Relaxed structures from a DFT study of MeOH adsorbed on dried amorphous SiO2, with strained, exposed Si and 1.4 free OH per nm²

They can include metastable forms and reference structures, such as a clean host or a free molecule. Learned potentials proposed many of the starting structures, and made any amorphous part.

A slab (CH12O59Si29), relaxed in r2SCAN+rVV10 with the first 34 atoms held:
101
Lattice="12.0481 0 0 -0.1842 12.0409 0 0 0 27" pbc="T T F"
H 6.495 8.504 5
H 1.397 2.37 5.221
H 5.891 4.253 5.189
H 11.44 11.547 5.236
O 0.269 11.591 5.618
O 0.771 2.226 5.933
O 8.161 3.645 6.092
H 10.633 4.226 6.212
Si 6.606 3.958 6.436
Si 6.571 8.685 6.449
Si 0.771 0.764 6.654
O 7.192 10.182 6.744
H 2.94 4.14 6.884
Si 9.444 3.98 7.027
O 5.941 2.668 7.147
O 7.549 7.546 7.092
O 5.076 8.57 7.086
O 2.237 0.405 7.21
O 6.488 5.182 7.481
O 9.145 0.083 7.704
O 11.695 0.874 7.784
O 9.067 5.368 7.81
O 3.884 10.753 7.875
O 9.703 2.679 7.951
Si 7.654 6.183 7.968
Si 7.948 10.878 8
Si 3.326 0.06 8.346
Si 10.2 1.178 8.301
Si 4.285 9.267 8.312
O 8.806 9.659 8.647
O 2.967 8.441 8.835
O 6.863 11.426 9.101
O 5.329 9.28 9.562
O 2.308 11.819 9.685
Si 2.996 4.279 8.364
O 3.067 5.873 8.537
Si 5.357 2.494 8.63
O 4.485 1.14 8.656
O 4.36 3.693 9.016
O 1.77 3.611 9.216
O 7.378 6.417 9.545
O 6.672 2.599 9.559
Si 2.87 7.039 9.608
O 10.409 1.046 9.88
Si 9.163 9.514 10.245
O 1.419 6.8 10.297
O 10.642 10.068 10.563
O 9.191 3.199 10.693
O 4.111 7.118 10.663
Si 7.113 11.611 10.69
Si 7.712 2.534 10.771
Si 1.369 3.285 10.767
O 9.027 7.993 10.771
O 11.818 3.092 10.865
O 8.074 0.961 10.977
Si 10.474 2.211 11.004
Si 7.736 7.032 10.994
Si 5.05 8.425 10.954
O 8.068 10.377 11.079
Si 2.041 0.272 11.167
O 2.104 1.91 11.256
O 6.468 7.91 11.52
O 0.332 11.863 11.476
O 1.765 4.598 11.683
O 5.842 11.791 11.684
Si 1.202 6.138 11.764
Si 11.348 10.676 11.896
O 4.289 9.363 12.019
O 6.99 3.117 12.068
O 8.054 5.919 12.12
O 11.73 6.103 12.343
O 2.834 11.626 12.272
O 10.392 1.468 12.416
O 0.259 9.487 12.474
O 1.951 7.238 12.732
O 10.184 11.145 12.938
Si 3.615 10.42 13.037
Si 6.294 0.03 13.308
Si 9.409 0.471 13.354
Si 1.202 8.547 13.391
O 7.718 11.689 13.496
Si 7.357 2.745 13.606
Si 8.196 5.729 13.738
O 6.166 1.584 13.875
Si 11.363 6.341 13.93
O 2.455 9.54 13.873
O 4.859 11.134 13.895
O 8.692 1.934 13.968
O 9.761 6.122 14.091
O 7.643 4.251 14.22
H 7.347 7.687 14.397
O 0.065 7.782 14.352
H 0.197 0.571 14.489
O 7.236 6.747 14.555
O -0.033 5.19 14.882
O 10.222 0.481 15.008
H 11.464 11.056 15.148
C 11.61 0.095 15.234
H 0.859 5.357 15.193
H 10.027 1.373 15.34
H 11.871 0.413 16.24

A slab (CH12O59Si29), relaxed in r2SCAN+rVV10 with the first 34 atoms held:
101
Lattice="12.0481 0 0 -0.1842 12.0409 0 0 0 27" pbc="T T F"
H 6.495 8.504 5
H 1.397 2.37 5.221
H 5.891 4.253 5.189
H 11.44 11.547 5.236
O 0.269 11.591 5.618
O 0.771 2.226 5.933
O 8.161 3.645 6.092
H 10.633 4.226 6.212
Si 6.606 3.958 6.436
Si 6.571 8.685 6.449
Si 0.771 0.764 6.654
O 7.192 10.182 6.744
H 2.94 4.14 6.884
Si 9.444 3.98 7.027
O 5.941 2.668 7.147
O 7.549 7.546 7.092
O 5.076 8.57 7.086
O 2.237 0.405 7.21
O 6.488 5.182 7.481
O 9.145 0.083 7.704
O 11.695 0.874 7.784
O 9.067 5.368 7.81
O 3.884 10.753 7.875
O 9.703 2.679 7.951
Si 7.654 6.183 7.968
Si 7.948 10.878 8
Si 3.326 0.06 8.346
Si 10.2 1.178 8.301
Si 4.285 9.267 8.312
O 8.806 9.659 8.647
O 2.967 8.441 8.835
O 6.863 11.426 9.101
O 5.329 9.28 9.562
O 2.308 11.819 9.685
Si 2.993 4.279 8.363
O 3.071 5.873 8.533
Si 5.356 2.494 8.63
O 4.487 1.139 8.655
O 4.356 3.69 9.017
O 1.764 3.614 9.214
O 7.38 6.417 9.546
O 6.671 2.604 9.558
Si 2.867 7.038 9.605
O 10.41 1.045 9.88
Si 9.157 9.517 10.249
O 1.416 6.792 10.29
O 10.632 10.075 10.574
O 9.195 3.197 10.693
O 4.104 7.119 10.664
Si 7.107 11.613 10.688
Si 7.714 2.534 10.766
Si 1.371 3.285 10.767
O 9.021 7.995 10.775
O 11.82 3.085 10.88
O 8.073 0.961 10.973
Si 10.474 2.205 11.009
Si 7.734 7.031 10.998
Si 5.046 8.425 10.952
O 8.058 10.377 11.082
Si 2.038 0.275 11.165
O 2.113 1.912 11.25
O 6.455 7.893 11.523
O 0.327 11.873 11.462
O 1.766 4.598 11.682
O 5.828 11.805 11.671
Si 1.203 6.138 11.762
Si 11.355 10.684 11.899
O 4.293 9.362 12.022
O 6.996 3.113 12.067
O 8.049 5.909 12.119
O 11.727 6.104 12.329
O 2.828 11.622 12.267
O 10.376 1.466 12.425
O 0.269 9.498 12.47
O 1.949 7.247 12.718
Si 3.607 10.419 13.036
O 10.202 11.153 12.958
Si 6.274 0.039 13.294
Si 9.384 0.492 13.368
Si 1.201 8.547 13.39
O 7.697 11.697 13.481
Si 7.363 2.744 13.605
Si 8.222 5.735 13.734
O 6.164 1.59 13.877
Si 11.385 6.341 13.922
O 2.459 9.534 13.876
O 4.848 11.143 13.89
O 8.695 1.937 13.987
O 9.784 6.078 14.102
O 7.633 4.258 14.214
O 0.052 7.787 14.34
H 6.451 6.896 14.434
O 7.402 6.87 14.552
H 11.812 4.37 14.856
O 0.115 5.263 14.86
O 10.086 0.186 15.043
H 10.28 11.335 14.977
H 8.235 11.864 16.245
C 9.345 0.394 16.28
H 9.141 1.456 16.334
H 9.983 0.072 17.098

A slab (CH12O59Si29), relaxed in r2SCAN+rVV10 with the first 34 atoms held:
101
Lattice="12.0481 0 0 -0.1842 12.0409 0 0 0 27" pbc="T T F"
H 6.495 8.504 5
H 1.397 2.37 5.221
H 5.891 4.253 5.189
H 11.44 11.547 5.236
O 0.269 11.591 5.618
O 0.771 2.226 5.933
O 8.161 3.645 6.092
H 10.633 4.226 6.212
Si 6.606 3.958 6.436
Si 6.571 8.685 6.449
Si 0.771 0.764 6.654
O 7.192 10.182 6.744
H 2.94 4.14 6.884
Si 9.444 3.98 7.027
O 5.941 2.668 7.147
O 7.549 7.546 7.092
O 5.076 8.57 7.086
O 2.237 0.405 7.21
O 6.488 5.182 7.481
O 9.145 0.083 7.704
O 11.695 0.874 7.784
O 9.067 5.368 7.81
O 3.884 10.753 7.875
O 9.703 2.679 7.951
Si 7.654 6.183 7.968
Si 7.948 10.878 8
Si 3.326 0.06 8.346
Si 10.2 1.178 8.301
Si 4.285 9.267 8.312
O 8.806 9.659 8.647
O 2.967 8.441 8.835
O 6.863 11.426 9.101
O 5.329 9.28 9.562
O 2.308 11.819 9.685
Si 2.994 4.281 8.363
O 3.072 5.875 8.531
Si 5.356 2.495 8.63
O 4.486 1.139 8.656
O 4.355 3.691 9.016
O 1.764 3.618 9.215
O 7.38 6.417 9.546
O 6.666 2.609 9.564
Si 2.868 7.038 9.604
O 10.416 1.047 9.881
Si 9.159 9.514 10.247
O 1.417 6.792 10.287
O 10.638 10.068 10.564
O 9.195 3.2 10.684
O 4.104 7.119 10.664
Si 7.11 11.612 10.689
Si 7.717 2.533 10.766
Si 1.37 3.29 10.767
O 9.022 7.992 10.774
O 11.819 3.092 10.881
O 8.08 0.961 10.962
Si 10.473 2.21 11.006
Si 7.734 7.03 10.999
Si 5.046 8.425 10.952
O 8.059 10.374 11.079
Si 2.038 0.277 11.164
O 2.109 1.915 11.251
O 6.455 7.893 11.523
O 0.326 11.876 11.465
O 1.764 4.602 11.685
O 5.833 11.806 11.674
Si 1.203 6.144 11.761
Si 11.347 10.685 11.891
O 4.289 9.364 12.019
O 7.013 3.105 12.077
O 8.047 5.908 12.12
O 11.726 6.114 12.326
O 2.826 11.627 12.269
O 10.373 1.485 12.429
O 0.264 9.506 12.476
O 1.948 7.255 12.716
O 10.185 11.159 12.929
Si 3.611 10.424 13.034
Si 6.285 0.038 13.299
Si 9.4 0.47 13.362
Si 1.201 8.554 13.389
O 7.708 11.702 13.469
Si 7.37 2.739 13.618
Si 8.221 5.736 13.736
O 6.169 1.588 13.882
Si 11.384 6.351 13.92
O 2.457 9.543 13.876
O 4.852 11.144 13.888
O 8.702 1.932 14.015
O 9.786 6.079 14.101
O 7.639 4.257 14.219
O 0.053 7.794 14.341
H 6.452 6.895 14.449
O 7.404 6.87 14.555
H 11.822 4.375 14.822
H 0.141 0.107 14.883
O 0.12 5.269 14.852
O 10.121 0.356 15.046
H 11.043 10.683 15.246
H 9.943 1.195 15.493
C 11.172 11.74 15.452
H 11.294 11.915 16.517

A slab (CH12O59Si29), relaxed in r2SCAN+rVV10 with the first 34 atoms held:
101
Lattice="12.0481 0 0 -0.1842 12.0409 0 0 0 27" pbc="T T F"
H 6.495 8.504 5
H 1.397 2.37 5.221
H 5.891 4.253 5.189
H 11.44 11.547 5.236
O 0.269 11.591 5.618
O 0.771 2.226 5.933
O 8.161 3.645 6.092
H 10.633 4.226 6.212
Si 6.606 3.958 6.436
Si 6.571 8.685 6.449
Si 0.771 0.764 6.654
O 7.192 10.182 6.744
H 2.94 4.14 6.884
Si 9.444 3.98 7.027
O 5.941 2.668 7.147
O 7.549 7.546 7.092
O 5.076 8.57 7.086
O 2.237 0.405 7.21
O 6.488 5.182 7.481
O 9.145 0.083 7.704
O 11.695 0.874 7.784
O 9.067 5.368 7.81
O 3.884 10.753 7.875
O 9.703 2.679 7.951
Si 7.654 6.183 7.968
Si 7.948 10.878 8
Si 3.326 0.06 8.346
Si 10.2 1.178 8.301
Si 4.285 9.267 8.312
O 8.806 9.659 8.647
O 2.967 8.441 8.835
O 6.863 11.426 9.101
O 5.329 9.28 9.562
O 2.308 11.819 9.685
Si 2.994 4.281 8.363
O 3.074 5.875 8.533
Si 5.356 2.495 8.631
O 4.487 1.139 8.656
O 4.356 3.691 9.016
O 1.765 3.618 9.216
O 7.375 6.42 9.544
O 6.666 2.607 9.568
Si 2.872 7.038 9.606
O 10.412 1.044 9.881
Si 9.162 9.515 10.245
O 1.421 6.792 10.291
O 10.641 10.069 10.559
O 9.195 3.197 10.688
O 4.112 7.118 10.662
Si 7.111 11.611 10.689
Si 7.716 2.533 10.771
Si 1.37 3.289 10.769
O 9.025 7.993 10.772
O 11.819 3.086 10.879
O 8.077 0.96 10.97
Si 10.473 2.206 11.007
Si 7.733 7.034 10.993
Si 5.048 8.427 10.955
O 8.064 10.376 11.079
Si 2.04 0.277 11.165
O 2.11 1.914 11.252
O 6.467 7.912 11.523
O 0.327 11.876 11.468
O 1.759 4.6 11.687
O 5.836 11.8 11.677
Si 1.201 6.143 11.764
Si 11.351 10.683 11.888
O 4.287 9.366 12.019
O 7.015 3.108 12.083
O 8.049 5.918 12.116
O 11.721 6.115 12.325
O 2.829 11.628 12.271
O 10.376 1.476 12.429
O 0.265 9.503 12.47
O 1.944 7.253 12.719
O 10.184 11.149 12.927
Si 3.609 10.421 13.037
Si 6.286 0.034 13.302
Si 9.402 0.461 13.361
Si 1.199 8.552 13.39
O 7.709 11.687 13.478
Si 7.374 2.737 13.622
Si 8.191 5.732 13.733
O 6.173 1.584 13.882
Si 11.364 6.361 13.914
O 2.452 9.545 13.876
O 4.854 11.138 13.89
O 8.702 1.919 14.013
O 9.758 6.124 14.085
O 7.668 4.246 14.228
H 7.253 7.674 14.318
O 0.044 7.799 14.338
O 7.224 6.743 14.547
H 0.162 0.221 14.788
H 11.765 4.383 14.83
O 0.076 5.272 14.857
O 10.14 0.359 15.042
H 11.165 10.754 15.222
C 11.243 11.82 15.402
H 9.951 1.205 15.473
H 11.404 12.024 16.457

A slab (CH12O59Si29), relaxed in r2SCAN+rVV10 with the first 34 atoms held:
101
Lattice="12.0481 0 0 -0.1842 12.0409 0 0 0 27" pbc="T T F"
H 6.495 8.504 5
H 1.397 2.37 5.221
H 5.891 4.253 5.189
H 11.44 11.547 5.236
O 0.269 11.591 5.618
O 0.771 2.226 5.933
O 8.161 3.645 6.092
H 10.633 4.226 6.212
Si 6.606 3.958 6.436
Si 6.571 8.685 6.449
Si 0.771 0.764 6.654
O 7.192 10.182 6.744
H 2.94 4.14 6.884
Si 9.444 3.98 7.027
O 5.941 2.668 7.147
O 7.549 7.546 7.092
O 5.076 8.57 7.086
O 2.237 0.405 7.21
O 6.488 5.182 7.481
O 9.145 0.083 7.704
O 11.695 0.874 7.784
O 9.067 5.368 7.81
O 3.884 10.753 7.875
O 9.703 2.679 7.951
Si 7.654 6.183 7.968
Si 7.948 10.878 8
Si 3.326 0.06 8.346
Si 10.2 1.178 8.301
Si 4.285 9.267 8.312
O 8.806 9.659 8.647
O 2.967 8.441 8.835
O 6.863 11.426 9.101
O 5.329 9.28 9.562
O 2.308 11.819 9.685
Si 3.073 4.286 8.359
O 3.154 5.879 8.515
O 4.478 1.134 8.64
Si 5.38 2.454 8.632
O 4.437 3.691 9.03
O 1.847 3.62 9.198
O 7.359 6.402 9.542
O 6.698 2.355 9.575
Si 2.87 7.028 9.589
O 10.381 1.063 9.877
O 1.397 6.748 10.208
Si 9.112 9.479 10.255
O 9.141 3.206 10.585
O 10.553 10.097 10.613
O 11.814 3.188 10.708
Si 1.382 3.322 10.732
O 4.083 7.115 10.67
Si 7.045 11.564 10.704
Si 7.72 2.484 10.791
O 8.998 7.957 10.76
Si 10.492 2.31 10.914
Si 7.704 6.999 11.01
Si 5.025 8.419 10.958
Si 1.983 0.282 11.148
O 7.966 10.306 11.081
O 8.155 0.873 11.194
O 2.047 1.921 11.237
O 0.26 11.893 11.42
O 6.438 7.89 11.517
O 5.734 11.875 11.599
O 1.745 4.623 11.665
Si 1.143 6.157 11.706
Si 11.257 10.761 11.921
O 4.248 9.376 11.994
O 6.975 3.07 12.058
O 8.011 5.865 12.112
O 10.36 1.647 12.347
O 11.667 6.091 12.263
O 2.743 11.61 12.255
O 1.841 7.331 12.611
O 0.103 9.596 12.605
Si 9.15 0.585 12.91
O 10.037 11.34 12.873
Si 3.515 10.397 13.015
Si 6.15 0.041 13.262
Si 1.087 8.565 13.39
O 7.558 11.644 13.382
Si 7.3 2.707 13.62
Si 8.15 5.689 13.744
H 8.101 9.853 13.655
O 2.374 9.524 13.849
O 4.752 11.141 13.849
O 6.076 1.584 13.86
O 8.623 1.819 13.9
Si 11.328 6.282 13.873
O 9.737 6.01 14.069
O 8.396 9.018 14.058
O 7.615 4.187 14.22
O -0.014 7.726 14.309
H 7.453 7.651 14.391
O 7.212 6.709 14.546
O 0.092 5.192 14.76
H 11.75 4.32 14.851
H 10.057 9.809 15.039
C 9.097 9.337 15.26
H 9.277 8.401 15.787
H 8.504 9.996 15.901
